Relaxed structures: Im-3m Fe(100) on F-43m ZnTe(100)

9 cells of Fe(100) on 4 of ZnTe(100), with [010] along [01-1]; the film is strained by +0.5% and +0.5% in the plane and −0.5% along its normal. The learned potential PET-MAD placed the film on the substrate, for up to three pairs of terminations. DFT then relaxed up to 6 Å on each side of the interface, with the rest of the substrate held and the rest of the film rigid, and the same atoms of each slab alone.

The interface (Fe81Te24Zn24), relaxed in r2SCAN+rVV10:
129
Lattice="0 8.606 0 -8.606 0 0 0 0 43.2" pbc="T T F"
Zn -0.003 0.005 7.269
Te -4.299 1.874 7.313
Te -8.604 2.439 7.317
Zn -4.306 4.308 7.269
Te -8.602 6.177 7.313
Te -4.301 6.742 7.317
Zn -6.45 2.152 8.906
Zn -2.15 2.154 8.908
Zn -6.452 6.457 8.908
Zn -2.147 6.455 8.906
Te -6.468 0.002 10.444
Te -2.138 0 10.444
Te -6.441 4.303 10.444
Te -2.165 4.304 10.444
Zn -4.303 0 11.968
Zn 0 0 11.968
Zn -4.303 4.303 11.968
Zn 0 4.303 11.968
Te -4.303 2.151 13.49
Te 0 2.151 13.49
Te -4.303 6.455 13.49
Te 0 6.455 13.49
Zn -6.455 2.151 15.011
Zn -2.151 2.151 15.011
Zn -6.455 6.455 15.011
Zn -2.151 6.455 15.011
Te -6.455 0 16.532
Te -2.151 0 16.532
Te -6.455 4.303 16.532
Te -2.151 4.303 16.532
Zn -4.303 0 18.054
Zn 0 0 18.054
Zn -4.303 4.303 18.054
Zn 0 4.303 18.054
Te -0.183 2.139 19.602
Te -4.04 2.158 19.648
Te -0.015 6.443 19.568
Te -4.383 6.473 19.552
Zn -6.415 2.115 20.512
Zn -2.204 6.721 20.949
Zn -6.508 6.374 21.126
Te -6.699 4.075 22.426
Te -6.05 0.003 22.641
Te -0.912 8.513 22.668
Te -3.288 5.578 23.191
Zn -0.478 2.843 23.285
Zn -3.455 0.104 23.504
Zn -3.285 2.784 23.498
Fe -7.675 7.139 24.615
Fe -5.096 4.205 24.738
Fe -7.588 1.134 24.755
Fe -1.773 1.372 24.848
Fe -7.692 4.417 24.818
Fe -4.99 7.092 24.809
Fe -1.757 7.12 24.837
Fe -4.982 1.472 24.87
Fe -1.743 4.306 24.876
Fe -3.384 2.811 26.169
Fe -0.438 2.795 26.192
Fe -3.386 5.676 26.154
Fe -3.371 8.54 26.172
Fe -6.319 2.804 26.251
Fe -6.268 5.702 26.266
Fe -0.462 5.722 26.286
Fe -6.243 8.515 26.289
Fe -0.467 8.534 26.274
Fe -4.779 1.381 27.629
Fe -1.95 1.387 27.627
Fe -4.79 4.24 27.614
Fe -1.947 4.23 27.619
Fe -4.765 7.101 27.634
Fe -1.962 7.108 27.638
Fe -7.678 1.368 27.674
Fe -7.684 4.241 27.677
Fe -7.666 7.117 27.699
Fe -6.229 2.807 29.078
Fe -3.368 2.811 29.057
Fe -0.508 2.806 29.078
Fe -6.223 5.668 29.081
Fe -3.366 5.664 29.065
Fe -0.513 5.672 29.086
Fe -6.214 8.545 29.086
Fe -3.366 8.549 29.068
Fe -0.514 8.545 29.081
Fe -7.669 1.371 30.489
Fe -4.8 1.371 30.489
Fe -1.931 1.371 30.489
Fe -7.669 4.239 30.489
Fe -4.8 4.239 30.489
Fe -1.931 4.239 30.489
Fe -7.669 7.108 30.489
Fe -4.8 7.108 30.489
Fe -1.931 7.108 30.489
Fe -6.234 2.805 31.909
Fe -3.366 2.805 31.909
Fe -0.497 2.805 31.909
Fe -6.234 5.673 31.909
Fe -3.366 5.673 31.909
Fe -0.497 5.673 31.909
Fe -6.234 8.542 31.909
Fe -3.366 8.542 31.909
Fe -0.497 8.542 31.909
Fe -7.669 1.371 33.329
Fe -4.8 1.371 33.329
Fe -1.931 1.371 33.329
Fe -7.669 4.239 33.329
Fe -4.8 4.239 33.329
Fe -1.931 4.239 33.329
Fe -7.669 7.108 33.329
Fe -4.8 7.108 33.329
Fe -1.931 7.108 33.329
Fe -6.234 2.805 34.749
Fe -3.366 2.805 34.749
Fe -0.497 2.805 34.749
Fe -6.234 5.673 34.749
Fe -3.366 5.673 34.749
Fe -0.497 5.673 34.749
Fe -6.234 8.542 34.749
Fe -3.366 8.542 34.749
Fe -0.497 8.542 34.749
Fe -7.669 1.371 36.169
Fe -4.8 1.371 36.169
Fe -1.931 1.371 36.169
Fe -7.669 4.239 36.169
Fe -4.8 4.239 36.169
Fe -1.931 4.239 36.169
Fe -7.669 7.108 36.169
Fe -4.8 7.108 36.169
Fe -1.931 7.108 36.169

The strained slab of Im-3m Fe(100) alone (Fe81), relaxed in r2SCAN+rVV10:
81
Lattice="0 8.606 0 -8.606 0 0 0 0 25.6" pbc="T T F"
Fe -7.377 1.276 7.153
Fe -4.508 1.276 7.153
Fe -1.639 1.276 7.153
Fe -7.377 4.144 7.153
Fe -4.508 4.144 7.153
Fe -1.639 4.144 7.153
Fe -7.377 7.013 7.153
Fe -4.508 7.013 7.153
Fe -1.639 7.013 7.153
Fe -5.942 2.71 8.505
Fe -3.074 2.71 8.505
Fe -0.205 2.71 8.505
Fe -5.942 5.579 8.505
Fe -3.074 5.579 8.505
Fe -0.205 5.579 8.505
Fe -5.942 8.447 8.505
Fe -3.074 8.447 8.505
Fe -0.205 8.447 8.505
Fe -7.377 1.276 9.951
Fe -4.508 1.276 9.951
Fe -1.639 1.276 9.951
Fe -7.377 4.144 9.951
Fe -4.508 4.144 9.951
Fe -1.639 4.144 9.951
Fe -7.377 7.013 9.951
Fe -4.508 7.013 9.951
Fe -1.639 7.013 9.951
Fe -5.942 2.71 11.381
Fe -3.074 2.71 11.381
Fe -0.205 2.71 11.381
Fe -5.942 5.579 11.381
Fe -3.074 5.579 11.381
Fe -0.205 5.579 11.381
Fe -5.942 8.447 11.381
Fe -3.074 8.447 11.381
Fe -0.205 8.447 11.381
Fe -7.377 1.276 12.8
Fe -4.508 1.276 12.8
Fe -1.639 1.276 12.8
Fe -7.377 4.144 12.8
Fe -4.508 4.144 12.8
Fe -1.639 4.144 12.8
Fe -7.377 7.013 12.8
Fe -4.508 7.013 12.8
Fe -1.639 7.013 12.8
Fe -5.942 2.71 14.22
Fe -3.074 2.71 14.22
Fe -0.205 2.71 14.22
Fe -5.942 5.579 14.22
Fe -3.074 5.579 14.22
Fe -0.205 5.579 14.22
Fe -5.942 8.447 14.22
Fe -3.074 8.447 14.22
Fe -0.205 8.447 14.22
Fe -7.377 1.276 15.64
Fe -4.508 1.276 15.64
Fe -1.639 1.276 15.64
Fe -7.377 4.144 15.64
Fe -4.508 4.144 15.64
Fe -1.639 4.144 15.64
Fe -7.377 7.013 15.64
Fe -4.508 7.013 15.64
Fe -1.639 7.013 15.64
Fe -5.942 2.71 17.06
Fe -3.074 2.71 17.06
Fe -0.205 2.71 17.06
Fe -5.942 5.579 17.06
Fe -3.074 5.579 17.06
Fe -0.205 5.579 17.06
Fe -5.942 8.447 17.06
Fe -3.074 8.447 17.06
Fe -0.205 8.447 17.06
Fe -7.377 1.276 18.48
Fe -4.508 1.276 18.48
Fe -1.639 1.276 18.48
Fe -7.377 4.144 18.48
Fe -4.508 4.144 18.48
Fe -1.639 4.144 18.48
Fe -7.377 7.013 18.48
Fe -4.508 7.013 18.48
Fe -1.639 7.013 18.48

The interface (Fe81Te24Zn24), relaxed in r2SCAN+rVV10:
129
Lattice="0 8.606 0 -8.606 0 0 0 0 44.8" pbc="T T F"
Te -4.298 2.135 7.293
Te -8.601 6.438 7.293
Zn -5.872 2.158 9.219
Zn -2.727 2.161 9.224
Zn -7.03 6.464 9.224
Zn -1.569 6.461 9.219
Te -6.455 0.009 10.615
Te -2.15 0.004 10.613
Te -6.453 4.307 10.613
Te -2.152 4.312 10.615
Zn 0 0.021 12.154
Zn -8.605 4.281 12.151
Zn -4.303 4.324 12.154
Zn -4.302 8.584 12.151
Te -4.303 2.151 13.665
Te 0 2.151 13.665
Te -4.303 6.455 13.665
Te 0 6.455 13.665
Zn -6.455 2.151 15.186
Zn -2.151 2.151 15.186
Zn -6.455 6.455 15.186
Zn -2.151 6.455 15.186
Te -6.455 0 16.708
Te -2.151 0 16.708
Te -6.455 4.303 16.708
Te -2.151 4.303 16.708
Zn -4.303 0 18.229
Zn 0 0 18.229
Zn -4.303 4.303 18.229
Zn 0 4.303 18.229
Te -4.303 2.151 19.75
Te 0 2.151 19.75
Te -4.303 6.455 19.75
Te 0 6.455 19.75
Zn -2.172 6.546 21.217
Zn -6.5 2.17 21.334
Zn -2.13 2.173 21.27
Zn -6.435 6.398 21.282
Te -1.872 4.42 22.598
Te -2.248 0.025 22.828
Te -6.599 8.511 22.847
Te -6.294 4.247 22.98
Zn -4.416 0.144 24.409
Zn -8.571 5.327 24.368
Zn -0.194 8.014 24.479
Zn -5.853 2.466 25.035
Te -0.35 2.415 25.075
Te -3.404 5.582 25.123
Fe -7.559 6.794 26.377
Fe -7.442 0.803 26.49
Fe -1.984 0.905 26.517
Fe -7.484 4.161 26.516
Fe -1.523 6.86 26.486
Fe -1.851 3.972 26.626
Fe -4.916 7.077 26.56
Fe -4.663 1.049 26.665
Fe -4.724 4.009 26.681
Fe -6.151 2.534 27.925
Fe -0.375 2.504 27.91
Fe -3.245 2.526 27.978
Fe -0.358 5.393 27.974
Fe -6.144 5.462 27.992
Fe -3.243 5.459 27.956
Fe -3.251 8.222 27.999
Fe -0.351 8.277 27.978
Fe -6.173 8.259 28.077
Fe -7.575 1.134 29.402
Fe -4.687 1.122 29.405
Fe -1.812 1.106 29.378
Fe -7.551 3.951 29.383
Fe -4.69 3.981 29.387
Fe -1.82 3.964 29.384
Fe -7.576 6.828 29.428
Fe -4.684 6.833 29.425
Fe -1.808 6.83 29.401
Fe -6.123 2.545 30.821
Fe -3.252 2.541 30.816
Fe -0.389 2.54 30.819
Fe -6.126 5.4 30.832
Fe -3.248 5.405 30.826
Fe -0.385 5.393 30.825
Fe -6.124 8.282 30.837
Fe -3.246 8.277 30.828
Fe -0.389 8.282 30.829
Fe -7.556 1.104 32.242
Fe -4.687 1.104 32.242
Fe -1.819 1.104 32.242
Fe -7.556 3.973 32.242
Fe -4.687 3.973 32.242
Fe -1.819 3.973 32.242
Fe -7.556 6.842 32.242
Fe -4.687 6.842 32.242
Fe -1.819 6.842 32.242
Fe -6.122 2.539 33.662
Fe -3.253 2.539 33.662
Fe -0.384 2.539 33.662
Fe -6.122 5.407 33.662
Fe -3.253 5.407 33.662
Fe -0.384 5.407 33.662
Fe -6.122 8.276 33.662
Fe -3.253 8.276 33.662
Fe -0.384 8.276 33.662
Fe -7.556 1.104 35.082
Fe -4.687 1.104 35.082
Fe -1.819 1.104 35.082
Fe -7.556 3.973 35.082
Fe -4.687 3.973 35.082
Fe -1.819 3.973 35.082
Fe -7.556 6.842 35.082
Fe -4.687 6.842 35.082
Fe -1.819 6.842 35.082
Fe -6.122 2.539 36.502
Fe -3.253 2.539 36.502
Fe -0.384 2.539 36.502
Fe -6.122 5.407 36.502
Fe -3.253 5.407 36.502
Fe -0.384 5.407 36.502
Fe -6.122 8.276 36.502
Fe -3.253 8.276 36.502
Fe -0.384 8.276 36.502
Fe -7.556 1.104 37.922
Fe -4.687 1.104 37.922
Fe -1.819 1.104 37.922
Fe -7.556 3.973 37.922
Fe -4.687 3.973 37.922
Fe -1.819 3.973 37.922
Fe -7.556 6.842 37.922
Fe -4.687 6.842 37.922
Fe -1.819 6.842 37.922
